Relaxed structures from a DFT study of an interstitial O2 molecule in amorphous InGaZnO4 of low density (5.24 g/cm³)

They can include metastable forms and reference structures, such as a clean host or a free molecule. Learned potentials proposed many of the starting structures, and made any amorphous part.

A periodic cell (Ga24In24O98Zn24, net moment 2 μB), relaxed in r2SCAN:
170
Lattice="13.4749 0 0 0 13.4749 0 0 0 13.4749" pbc="T T T"
O 8.326 3.601 0.053
In 7.089 5.434 0.153
O 9.429 12.232 0.16
O 2.832 5.501 0.284
O 10.877 1.359 0.434
O 5.547 7.214 0.393
O 4.475 10.251 0.416
Zn 12.082 5.889 0.506
O 1.308 8.831 0.504
O 13.344 0.141 0.732
O 11.669 4.007 0.942
Zn 10.496 8.826 0.891
O 2.861 0.469 1.037
In 1.42 6.878 1.116
O 10.743 6.977 1.272
O 8.728 9.451 1.33
Zn 0.29 10.158 1.41
In 9.688 2.849 1.479
O 4.42 9.988 1.593
O 1.473 3.724 1.724
Ga 1.277 13.14 1.762
Zn 8.915 12.835 1.924
Zn 11.806 0.65 1.987
O 7.706 5.941 2.009
O 12.051 9.478 1.977
O 13.224 6.233 2.241
Zn 5.096 6.922 2.209
O 1.467 11.391 2.219
O 7.249 11.733 2.298
O 5.227 4.965 2.401
Zn 9.551 5.939 2.418
O 9.169 1.096 2.531
O 2.945 6.811 2.533
In 13.094 3.929 2.584
In 3.241 4.471 2.679
Ga 3.408 0.935 2.827
Ga 8.334 10.297 2.867
O 9.592 4.05 3.147
O 12.089 2.089 3.295
In 11.857 7.622 3.292
O 12.492 12.755 3.263
O 1.769 0.307 3.431
O 9.669 11.53 3.411
O 3.673 2.588 3.497
In 7.039 4.638 3.495
O 4.91 0.159 3.566
In 11.719 10.888 3.582
Ga 6.207 12.364 3.649
O 6.787 2.68 3.844
O 10.148 6.735 4.032
O 5.017 7.493 4.087
Zn 8.271 1.552 4.158
Ga 3.206 7.09 4.325
In 1.388 11.851 4.34
O 8.037 9.281 4.382
O 5.537 10.812 4.397
O 11.061 9.25 4.54
O 0.162 10.167 4.464
Zn 5.195 2.026 4.576
O 13.015 4.264 4.62
O 2.87 5.297 4.715
In 10.895 3.33 4.758
O 7.475 13.155 4.906
In 12.437 0.495 4.987
O 7.71 5.647 5.2
O 12.969 7.283 5.155
In 6.179 8.767 5.176
O 2.287 8.247 5.348
Zn 9.238 12.163 5.289
Ga 9.556 9.196 5.525
O 9.326 2.267 5.556
Ga 0.503 8.753 5.552
Ga 9.464 6.156 5.686
Ga 12.591 5.634 5.839
O 2.858 11.727 5.826
Ga 4.557 11.168 5.893
O 10.774 13.092 5.902
O 0.468 12.903 5.951
O 10.862 5.02 6.057
O 12.14 2.104 6.249
Zn 0.287 3.107 6.312
Ga 3.147 4.525 6.329
O 5.469 1.426 6.446
O 4.973 4.288 6.509
Ga 6.742 0.108 6.588
O 9.678 7.77 6.602
O 4.649 9.46 6.564
O 9.316 10.674 6.613
O 2.243 2.912 6.66
In 6.69 5.532 7.036
O 6.762 7.762 6.997
O 5.742 12.081 6.994
In 10.094 1.181 7.111
Zn 2.849 8.785 7.133
O 0.032 4.845 7.196
O 0.901 9.244 7.323
In 1.836 12.612 7.461
Ga 5.552 2.855 7.603
O 8.154 0.334 7.703
O 7.215 3.476 7.809
O 2.678 5.559 7.816
O 8.723 5.688 7.805
Zn 8.551 7.606 8.139
Zn 5.541 8.632 8.193
Zn 10.024 10.814 8.342
Ga 2.604 2.376 8.423
O 10.145 2.841 8.513
Ga 8.77 4.049 8.63
Ga 1.054 5.067 8.677
O 3.507 11.662 8.715
O 2.226 0.651 8.837
O 3.648 8.268 8.796
Ga 5.326 11.756 8.769
O 4.338 2.783 9.008
O 5.951 5.956 9.008
O 10.367 0.143 9.113
In 0.107 9.829 9.057
O 0.658 11.859 9.174
In 3.958 6.279 9.296
O 1.419 3.392 9.402
O 5.976 10.116 9.353
O 11.658 10.651 9.412
Zn 12.28 12.78 9.496
Ga 8.35 13.214 9.471
O 12.696 1.217 9.638
O 0.372 6.403 9.647
O 8.667 8.623 9.71
O 8.797 11.426 9.729
O 6.397 12.928 9.66
Ga 10.997 1.842 9.786
Ga 7.618 10.097 10.164
O 8.349 4.338 10.391
In 2.508 12.444 10.385
Zn 0.604 2.066 10.581
Zn 6.999 5.756 10.617
Zn 3.704 9.112 10.596
O 3.288 5.167 10.881
O 13.433 8.924 10.997
Zn 5.73 0.483 11.064
In 4.562 3.487 11.111
O 5.032 7.852 11.15
O 8.387 0.606 11.155
Ga 0.681 6.997 11.273
O 2.573 10.504 11.26
O 6.138 2.234 11.492
O 10.485 2.275 11.493
In 8.181 2.722 11.639
Zn 9.096 8.108 11.554
In 11.811 10.368 11.561
O 11.817 12.583 11.606
O 4.013 13.342 11.62
O 2.295 7.803 11.698
O 1.347 0.17 11.777
O 7.439 9.819 11.982
O 5.748 5 12.08
O 7.847 6.811 12.097
O 0.117 2.961 12.188
In 10.089 0.192 12.329
O 3.065 2.63 12.348
Ga 1.416 9.505 12.27
In 4.084 6.476 12.438
O 10.352 9.272 12.427
Zn 6.407 8.279 12.488
Ga 13.397 12.786 12.595
Ga 2.93 0.853 12.712
O 0.182 6.096 12.821
O 0.063 10.924 12.814
Zn 11.867 2.772 12.881
In 1.597 4.011 13.063
Zn 8.579 10.618 13.254

A periodic cell (Ga24In24O98Zn24, net moment 2 μB), relaxed in HSE06:
170
Lattice="13.4749 0 0 0 13.4749 0 0 0 13.4749" pbc="T T T"
O 8.378 3.6 0.019
In 7.137 5.422 0.128
O 9.381 12.254 0.142
O 2.764 5.529 0.23
O 5.533 7.192 0.381
O 4.532 10.487 0.398
O 10.92 1.336 0.457
Zn 12.022 5.903 0.494
O 1.354 8.818 0.477
O 13.415 0.074 0.74
O 11.706 4.003 0.886
Zn 10.494 8.825 0.886
O 2.906 0.422 1.041
In 1.356 6.866 1.09
O 10.69 6.975 1.296
O 8.736 9.471 1.335
Zn 0.311 10.114 1.392
In 9.707 2.836 1.459
O 4.43 10.175 1.544
O 1.448 3.745 1.761
Ga 1.347 13.061 1.761
Zn 8.873 12.862 1.909
Zn 11.936 0.654 1.976
O 7.696 5.788 2.014
O 12.066 9.466 1.974
O 13.177 6.237 2.237
Zn 4.956 6.941 2.161
O 1.47 11.329 2.265
O 7.238 11.727 2.313
O 8.986 1.156 2.449
O 5.096 5.005 2.466
Zn 9.532 5.886 2.459
O 2.856 6.797 2.539
In 13.035 3.946 2.57
Ga 3.426 0.915 2.83
In 3.154 4.452 2.785
Ga 8.343 10.311 2.871
O 9.853 4.029 3.1
O 12.154 2.058 3.306
In 11.806 7.607 3.285
O 12.505 12.733 3.295
O 1.809 0.25 3.422
O 9.674 11.554 3.393
O 3.653 2.566 3.513
O 4.943 0.178 3.557
In 6.842 4.725 3.558
In 11.717 10.877 3.559
Ga 6.219 12.367 3.67
O 6.758 2.774 3.936
O 10.089 6.763 4.041
Zn 8.248 1.629 4.137
O 4.969 7.539 4.05
Ga 3.17 7.113 4.314
O 8.008 9.303 4.382
O 5.522 10.833 4.417
In 1.368 11.842 4.372
O 11.011 9.249 4.478
O 0.115 10.198 4.54
Zn 5.185 2.005 4.59
O 13.036 4.274 4.604
In 10.949 3.311 4.777
O 2.861 5.326 4.764
O 7.477 13.169 4.917
In 12.438 0.482 5.003
O 12.933 7.294 5.141
O 7.691 5.647 5.213
In 6.149 8.778 5.154
O 2.253 8.255 5.346
Zn 9.254 12.174 5.274
O 9.365 2.25 5.526
Ga 9.539 9.187 5.505
Ga 0.472 8.749 5.565
Ga 9.46 6.151 5.689
Ga 12.596 5.638 5.822
O 2.848 11.733 5.847
Ga 4.545 11.176 5.913
O 10.778 13.104 5.923
O 10.871 5.027 6.036
O 0.493 12.944 5.964
O 12.169 2.105 6.241
Zn 0.312 3.121 6.291
Ga 3.149 4.554 6.374
O 5.477 1.434 6.469
O 4.973 4.326 6.549
Ga 6.746 0.112 6.595
O 9.677 7.773 6.593
O 4.63 9.46 6.551
O 9.345 10.674 6.585
O 2.271 2.93 6.675
O 6.751 7.769 6.965
O 5.736 12.094 7.002
In 10.077 1.184 7.106
In 6.703 5.547 7.056
Zn 2.834 8.762 7.133
O 0.064 4.862 7.163
O 0.875 9.178 7.348
In 1.853 12.648 7.468
Ga 5.559 2.871 7.607
O 8.15 0.347 7.716
O 7.217 3.497 7.816
O 8.738 5.687 7.8
O 2.675 5.581 7.855
Zn 8.559 7.611 8.125
Zn 5.543 8.647 8.17
Zn 10.036 10.843 8.317
Ga 2.627 2.385 8.432
O 10.142 2.83 8.51
Ga 8.781 4.05 8.624
Ga 1.037 5.077 8.675
O 3.529 11.688 8.724
O 2.244 0.663 8.843
O 3.669 8.242 8.78
Ga 5.346 11.762 8.779
O 4.356 2.788 9.019
O 5.981 5.99 9.013
In 0.094 9.858 9.037
O 10.374 0.141 9.096
O 0.677 11.864 9.153
In 3.992 6.269 9.305
O 6.001 10.119 9.332
O 1.428 3.404 9.385
O 11.667 10.676 9.406
Zn 12.293 12.787 9.5
Ga 8.362 13.21 9.476
O 12.691 1.22 9.652
O 0.271 6.33 9.677
O 8.662 8.61 9.708
O 8.801 11.42 9.704
O 6.421 12.917 9.68
Ga 10.989 1.827 9.781
Ga 7.632 10.092 10.154
O 8.363 4.314 10.387
In 2.526 12.426 10.387
Zn 0.587 2.115 10.554
Zn 7.016 5.732 10.624
Zn 3.669 9.072 10.58
O 3.355 5.134 10.87
O 13.418 8.94 10.954
Zn 5.755 0.451 11.101
In 4.594 3.459 11.134
O 8.434 0.61 11.152
O 5.004 7.829 11.161
O 2.569 10.49 11.249
Ga 0.623 7 11.259
O 6.166 2.213 11.495
O 10.513 2.254 11.496
Zn 9.106 8.11 11.545
In 11.815 10.36 11.546
In 8.199 2.707 11.634
O 2.258 7.784 11.632
O 11.829 12.57 11.624
O 4.034 13.31 11.624
O 1.384 0.114 11.796
O 7.447 9.801 11.969
O 5.773 4.977 12.098
O 7.859 6.806 12.103
O 0.172 2.933 12.213
Ga 1.409 9.48 12.239
In 10.115 0.191 12.352
O 3.119 2.595 12.394
In 4.082 6.444 12.43
O 10.374 9.264 12.417
Zn 6.397 8.259 12.469
Ga 13.423 12.747 12.593
Ga 2.955 0.81 12.717
O 0.097 6.189 12.823
O 0.058 10.889 12.8
Zn 11.889 2.768 12.859
In 1.646 3.935 13.121
Zn 8.546 10.625 13.265

A periodic cell (Ga24In24O98Zn24, charge -1, net moment 1 μB), relaxed in r2SCAN:
170
Lattice="13.4749 0 0 0 13.4749 0 0 0 13.4749" pbc="T T T"
O 8.217 3.717 0.229
O 2.822 5.486 0.34
In 6.983 5.488 0.299
O 9.629 12.031 0.288
O 10.84 1.395 0.389
O 5.481 7.242 0.459
Zn 12.059 5.924 0.575
O 1.312 8.839 0.576
O 13.239 0.146 0.743
O 11.611 4.045 1.032
Zn 10.465 8.856 0.953
O 2.706 0.482 1.092
In 1.415 6.881 1.158
O 10.722 6.999 1.371
O 8.646 9.371 1.366
In 9.641 2.847 1.5
Zn 0.254 10.162 1.459
O 1.462 3.712 1.775
Ga 1.101 13.142 1.858
Zn 11.661 0.649 2.004
O 12.02 9.491 2.044
Zn 8.914 12.775 1.952
O 7.647 6.047 2.147
O 13.222 6.244 2.292
Zn 5.114 6.907 2.295
O 1.456 11.395 2.261
O 7.223 11.699 2.318
O 5.248 4.931 2.41
Zn 9.506 5.962 2.493
O 9.316 1.029 2.573
In 13.079 3.944 2.615
O 2.945 6.795 2.575
In 3.248 4.46 2.697
Ga 3.32 0.92 2.845
Ga 8.29 10.237 2.901
O 9.495 4.023 3.195
O 12.532 12.734 3.18
O 12.086 2.091 3.303
In 11.829 7.64 3.342
O 9.631 11.461 3.398
O 1.688 0.314 3.51
O 3.669 2.566 3.505
In 7.083 4.576 3.529
O 4.839 0.118 3.552
Ga 6.158 12.341 3.646
In 11.688 10.919 3.665
O 6.827 2.597 3.81
O 10.19 6.649 4.125
Zn 8.339 1.5 4.183
O 4.989 7.474 4.162
Ga 3.175 7.07 4.368
O 8.012 9.25 4.442
In 1.417 11.798 4.377
Zn 5.215 1.968 4.533
O 0.146 10.147 4.506
O 5.517 10.805 4.453
O 11.026 9.249 4.592
O 12.951 4.267 4.65
O 2.829 5.274 4.736
In 10.857 3.305 4.793
In 12.535 0.517 4.894
O 7.432 13.143 4.89
O 7.67 5.616 5.247
O 12.943 7.286 5.205
In 6.162 8.742 5.246
Zn 9.196 12.137 5.26
O 2.271 8.232 5.398
O 9.333 2.213 5.63
Ga 0.488 8.745 5.607
Ga 9.537 9.211 5.609
O 10.779 13.115 5.563
Ga 9.42 6.114 5.771
Ga 12.513 5.641 5.86
O 2.861 11.711 5.885
Ga 4.57 11.174 5.968
O 0.441 12.843 5.965
O 10.82 4.966 6.136
O 12.167 2.052 6.256
Zn 0.247 3.137 6.332
O 5.458 1.405 6.432
Ga 3.103 4.51 6.355
O 4.918 4.272 6.526
Ga 6.751 0.108 6.586
O 4.64 9.464 6.631
O 9.316 10.723 6.625
O 2.185 2.91 6.686
O 9.627 7.753 6.654
In 10.249 1.042 7.08
In 6.636 5.51 7.082
O 6.717 7.735 7.065
O 5.74 12.1 7.074
O 13.459 4.874 7.211
Zn 2.842 8.783 7.18
O 0.905 9.26 7.367
In 1.785 12.571 7.502
Ga 5.467 2.822 7.614
O 8.197 0.245 7.672
O 7.126 3.452 7.809
O 2.637 5.563 7.835
O 8.693 5.628 7.81
Zn 8.538 7.557 8.204
Zn 5.526 8.639 8.271
Zn 10.174 11.178 8.288
Ga 2.5 2.356 8.454
O 10.712 13.059 8.547
O 9.983 2.666 8.552
Ga 8.682 3.973 8.644
Ga 1.003 5.109 8.684
O 3.49 11.742 8.776
O 2.025 0.655 8.861
O 3.622 8.26 8.853
Ga 5.313 11.804 8.86
O 4.232 2.761 9.001
O 5.894 5.915 9.056
In 0.029 9.751 9.099
O 0.595 11.818 9.224
In 3.91 6.262 9.333
O 1.297 3.408 9.389
O 5.935 10.145 9.416
Ga 8.235 13.102 9.406
O 11.576 10.338 9.473
Zn 12.366 12.866 9.49
O 0.378 6.442 9.688
O 8.757 11.369 9.742
O 8.447 8.441 9.841
O 6.378 12.981 9.779
O 12.309 1.276 10.005
Ga 10.594 1.878 10.066
Ga 7.6 10.042 10.207
O 8.26 4.377 10.384
In 2.439 12.438 10.445
O 9.109 0.717 10.647
Zn 0.32 2.257 10.555
Zn 6.943 5.79 10.688
Zn 3.681 9.085 10.667
O 3.268 5.122 10.913
In 4.566 3.447 11.118
O 13.456 8.887 11.083
O 6.211 2.235 11.249
O 5.027 7.826 11.193
Ga 0.664 7.013 11.335
O 2.566 10.493 11.323
Zn 5.72 0.41 11.362
O 10.307 2.766 11.647
Zn 9.069 8.037 11.647
In 11.757 10.313 11.582
O 11.76 12.504 11.62
O 3.929 13.354 11.678
O 1.274 0.119 11.829
In 8.124 2.874 11.796
O 2.303 7.777 11.775
O 7.374 9.847 12.04
O 5.709 4.959 12.167
O 7.782 6.791 12.215
O 0.083 3 12.275
Ga 1.394 9.51 12.337
O 3.083 2.614 12.411
In 10.039 0.071 12.462
In 4.062 6.449 12.473
Zn 6.381 8.285 12.549
O 10.345 9.17 12.478
Ga 13.318 12.748 12.632
Ga 2.81 0.84 12.763
O 7.073 13.316 12.81
Zn 11.788 2.899 12.899
O 0.153 6.112 12.879
O 0.019 10.89 12.876
O 7.924 0.82 13.103
In 1.614 3.989 13.114
Zn 8.504 10.601 13.326

A periodic cell (Ga24In24O98Zn24, charge -1, net moment 1 μB), relaxed in HSE06:
170
Lattice="13.4749 0 0 0 13.4749 0 0 0 13.4749" pbc="T T T"
O 8.268 3.734 0.22
O 2.755 5.505 0.277
In 7.03 5.505 0.271
O 9.582 12.069 0.262
O 5.472 7.218 0.44
O 10.891 1.361 0.467
O 1.37 8.827 0.547
Zn 12.012 5.928 0.565
O 13.35 0.091 0.758
Zn 10.467 8.847 0.936
O 11.625 4.04 1.017
O 2.814 0.436 1.081
In 1.364 6.869 1.126
O 10.684 6.995 1.39
O 8.66 9.395 1.363
Zn 0.283 10.12 1.433
In 9.638 2.813 1.519
O 1.456 3.716 1.809
Ga 1.246 13.067 1.818
Zn 8.898 12.799 1.945
Zn 11.842 0.644 1.997
O 12.043 9.47 2.03
O 7.635 5.977 2.142
O 13.194 6.24 2.283
Zn 5.009 6.916 2.252
O 1.475 11.331 2.292
O 7.219 11.685 2.327
O 5.156 4.962 2.487
Zn 9.497 5.907 2.514
O 9.146 1.069 2.557
In 13.049 3.956 2.608
O 2.87 6.762 2.574
Ga 3.37 0.906 2.849
In 3.193 4.447 2.795
Ga 8.302 10.245 2.902
O 9.601 3.999 3.19
O 12.543 12.706 3.236
O 12.124 2.076 3.317
In 11.794 7.62 3.324
O 9.641 11.476 3.383
O 1.751 0.262 3.473
O 3.652 2.551 3.532
O 4.888 0.139 3.556
In 6.96 4.64 3.567
In 11.685 10.891 3.627
Ga 6.175 12.337 3.659
O 6.788 2.681 3.89
O 10.167 6.646 4.127
O 4.94 7.533 4.114
Zn 8.3 1.568 4.202
Ga 3.144 7.093 4.351
O 7.99 9.271 4.443
In 1.375 11.81 4.392
O 10.976 9.236 4.52
O 5.501 10.816 4.455
Zn 5.2 1.968 4.572
O 12.944 4.282 4.632
O 0.099 10.183 4.574
In 10.874 3.307 4.803
O 2.832 5.303 4.781
In 12.504 0.511 4.922
O 7.427 13.147 4.905
O 12.913 7.3 5.185
In 6.137 8.749 5.219
Zn 9.204 12.15 5.242
O 7.662 5.616 5.263
O 2.237 8.239 5.386
O 9.337 2.243 5.636
Ga 0.46 8.745 5.612
Ga 9.528 9.208 5.59
O 10.756 13.152 5.598
Ga 12.509 5.654 5.842
Ga 9.42 6.113 5.766
O 2.839 11.71 5.882
Ga 4.545 11.171 5.962
O 0.468 12.91 5.968
O 10.825 4.976 6.133
O 12.168 2.071 6.252
Zn 0.254 3.155 6.32
Ga 3.108 4.537 6.396
O 5.466 1.415 6.469
Ga 6.741 0.098 6.594
O 4.921 4.3 6.572
O 9.624 7.756 6.639
O 4.62 9.458 6.607
O 9.362 10.728 6.594
O 2.197 2.934 6.701
O 6.707 7.737 7.025
In 10.222 1.073 7.081
In 6.655 5.516 7.101
O 5.715 12.1 7.066
O 0.017 4.906 7.171
Zn 2.824 8.76 7.174
O 0.876 9.193 7.387
In 1.81 12.61 7.49
Ga 5.474 2.836 7.638
O 8.185 0.243 7.677
O 8.705 5.625 7.821
O 7.122 3.476 7.86
O 2.639 5.589 7.867
Zn 8.548 7.558 8.19
Zn 5.524 8.643 8.236
Zn 10.184 11.224 8.263
Ga 2.509 2.369 8.464
O 9.975 2.655 8.585
O 10.72 13.117 8.559
Ga 8.696 3.979 8.667
Ga 0.99 5.137 8.671
O 2.074 0.66 8.848
O 3.639 8.235 8.831
O 3.493 11.736 8.767
Ga 5.311 11.786 8.851
O 4.236 2.775 9.018
O 5.93 5.954 9.062
In 0.025 9.793 9.079
O 0.619 11.836 9.19
In 3.949 6.255 9.337
O 1.29 3.431 9.362
O 5.946 10.133 9.393
Ga 8.218 13.076 9.398
O 11.6 10.415 9.474
Zn 12.387 12.874 9.483
O 0.269 6.376 9.716
O 8.742 11.344 9.68
O 8.455 8.432 9.832
O 6.374 12.957 9.772
O 12.316 1.278 10.025
Ga 10.567 1.773 10.051
Ga 7.603 10.027 10.188
O 8.313 4.375 10.416
In 2.462 12.422 10.433
Zn 0.242 2.382 10.525
Zn 3.655 9.056 10.641
O 9.099 0.64 10.653
Zn 6.968 5.775 10.694
O 3.327 5.103 10.897
O 13.452 8.915 11.036
In 4.589 3.438 11.135
O 6.232 2.242 11.237
O 5.001 7.81 11.201
Zn 5.749 0.412 11.344
Ga 0.609 7.025 11.317
O 2.572 10.484 11.31
Zn 9.089 8.048 11.629
In 11.767 10.323 11.574
O 3.965 13.331 11.648
O 10.296 2.588 11.694
O 2.271 7.759 11.709
O 11.778 12.51 11.659
In 8.129 2.874 11.814
O 1.332 0.047 11.859
O 7.384 9.84 12.022
O 5.734 4.948 12.182
O 7.795 6.808 12.215
O 0.092 3.029 12.288
Ga 1.4 9.489 12.306
O 3.121 2.58 12.434
In 10.068 0.115 12.484
In 4.055 6.429 12.462
Zn 6.368 8.281 12.527
O 10.385 9.158 12.46
Ga 13.353 12.714 12.635
Ga 2.864 0.794 12.748
Zn 11.79 2.876 12.919
O 0.069 6.217 12.878
O 0.024 10.859 12.867
O 7.056 13.387 12.869
O 7.915 0.863 13.107
In 1.655 3.905 13.169
Zn 8.463 10.624 13.34

A periodic cell (Ga24In24O98Zn24, charge -2), relaxed in r2SCAN:
170
Lattice="13.4749 0 0 0 13.4749 0 0 0 13.4749" pbc="T T T"
O 8.22 3.667 0.233
O 2.809 5.484 0.336
In 7.041 5.458 0.255
O 9.766 11.938 0.338
O 10.856 1.406 0.396
O 5.504 7.213 0.446
Zn 12.012 5.997 0.564
O 1.302 8.858 0.573
O 13.251 0.154 0.738
Zn 10.349 8.953 0.898
O 11.596 4.097 1.022
O 2.72 0.473 1.102
In 1.401 6.892 1.138
O 8.532 9.492 1.266
O 10.679 7.078 1.378
Zn 0.21 10.178 1.428
In 9.647 2.833 1.509
O 1.453 3.722 1.792
Ga 1.108 13.138 1.849
Zn 8.95 12.826 1.9
Zn 11.67 0.662 2.004
O 11.966 9.536 2.021
O 7.64 6.024 2.127
O 13.197 6.282 2.279
Zn 5.15 6.886 2.284
O 1.435 11.387 2.256
O 7.221 11.751 2.28
O 5.233 4.927 2.478
Zn 9.505 5.971 2.475
O 9.374 1.036 2.624
In 13.055 3.986 2.598
O 2.925 6.79 2.567
In 3.229 4.47 2.725
Ga 3.315 0.926 2.853
Ga 8.277 10.267 2.867
O 9.499 4.038 3.195
O 12.537 12.749 3.187
O 12.097 2.117 3.299
In 11.8 7.689 3.307
O 9.608 11.478 3.401
O 1.682 0.314 3.506
O 3.657 2.57 3.521
In 7.096 4.564 3.531
O 4.833 0.128 3.56
In 11.662 10.943 3.647
Ga 6.165 12.366 3.632
O 6.838 2.588 3.824
O 10.175 6.68 4.106
O 4.984 7.507 4.131
Zn 8.356 1.496 4.203
Ga 3.175 7.092 4.351
O 8.006 9.261 4.409
O 5.525 10.821 4.432
In 1.396 11.804 4.373
Zn 5.215 1.976 4.535
O 0.126 10.16 4.508
O 12.959 4.29 4.64
O 11.016 9.273 4.595
In 10.867 3.315 4.794
O 2.828 5.301 4.755
In 12.535 0.534 4.895
O 7.429 13.153 4.89
O 12.927 7.311 5.183
In 6.165 8.749 5.236
O 7.685 5.607 5.255
Zn 9.194 12.146 5.259
O 2.268 8.246 5.39
O 10.769 13.142 5.548
O 9.343 2.236 5.644
Ga 0.482 8.757 5.601
Ga 9.518 9.223 5.598
Ga 9.429 6.132 5.741
Ga 12.525 5.664 5.843
Ga 4.565 11.18 5.945
O 2.856 11.719 5.868
O 0.442 12.859 5.97
O 10.827 4.994 6.124
O 12.182 2.074 6.251
Zn 0.261 3.157 6.329
O 5.447 1.403 6.431
Ga 3.114 4.532 6.369
O 4.928 4.28 6.53
Ga 6.748 0.11 6.591
O 9.589 7.757 6.644
O 4.635 9.469 6.613
O 9.299 10.73 6.62
O 2.198 2.928 6.693
In 10.251 1.053 7.091
In 6.661 5.5 7.095
O 6.702 7.729 7.057
O 5.732 12.099 7.058
O 0.011 4.906 7.191
Zn 2.841 8.767 7.184
O 0.901 9.249 7.368
In 1.793 12.58 7.501
Ga 5.472 2.822 7.611
O 8.195 0.246 7.675
O 7.144 3.426 7.771
O 2.656 5.576 7.855
O 8.691 5.615 7.889
Zn 8.537 7.547 8.223
Zn 5.53 8.66 8.261
Zn 10.158 11.204 8.287
Ga 2.516 2.366 8.463
O 10.757 13.056 8.51
O 10.012 2.678 8.553
Ga 8.664 3.933 8.686
Ga 1.014 5.122 8.684
O 3.639 8.243 8.847
O 3.478 11.729 8.761
Ga 5.302 11.817 8.847
O 2.058 0.66 8.859
O 4.251 2.77 9.008
O 5.925 5.883 9.068
In 0.022 9.773 9.094
O 0.609 11.829 9.222
O 1.296 3.415 9.38
In 3.949 6.247 9.359
O 5.928 10.159 9.414
Ga 8.178 13.129 9.43
O 11.569 10.356 9.47
Zn 12.377 12.877 9.495
O 0.359 6.43 9.699
O 8.735 11.396 9.72
O 8.445 8.469 9.835
O 6.327 13.025 9.75
O 12.328 1.293 9.981
Ga 10.609 1.888 10.079
Ga 7.595 10.064 10.213
O 8.162 4.184 10.428
In 2.463 12.432 10.451
O 9.118 0.74 10.615
Zn 0.314 2.284 10.562
Zn 6.973 5.698 10.695
Zn 3.675 9.058 10.671
O 3.307 5.076 10.918
O 0.004 8.908 11.063
In 4.601 3.374 11.151
O 5.025 7.801 11.192
Ga 0.646 7.034 11.336
O 2.585 10.483 11.325
O 6.153 2.081 11.432
Zn 5.847 0.192 11.572
O 10.323 2.779 11.648
In 11.734 10.332 11.589
O 11.752 12.523 11.606
Zn 9.07 8.078 11.653
O 3.958 13.297 11.714
O 1.29 0.11 11.829
O 2.304 7.763 11.781
In 8.113 2.65 11.866
O 7.402 9.836 12.044
O 5.714 4.923 12.181
O 7.802 6.771 12.177
O 0.078 3.021 12.281
Ga 1.391 9.52 12.331
O 3.075 2.585 12.423
O 10.519 8.974 12.427
In 9.975 0.037 12.498
In 4.077 6.414 12.476
Zn 6.405 8.266 12.533
Ga 13.306 12.765 12.62
O 7.324 12.911 12.632
Ga 2.839 0.806 12.766
Zn 11.776 2.917 12.905
O 0.121 6.156 12.883
O 0.019 10.906 12.864
In 1.626 3.964 13.13
O 8.021 0.638 13.221
Zn 8.126 10.992 13.39
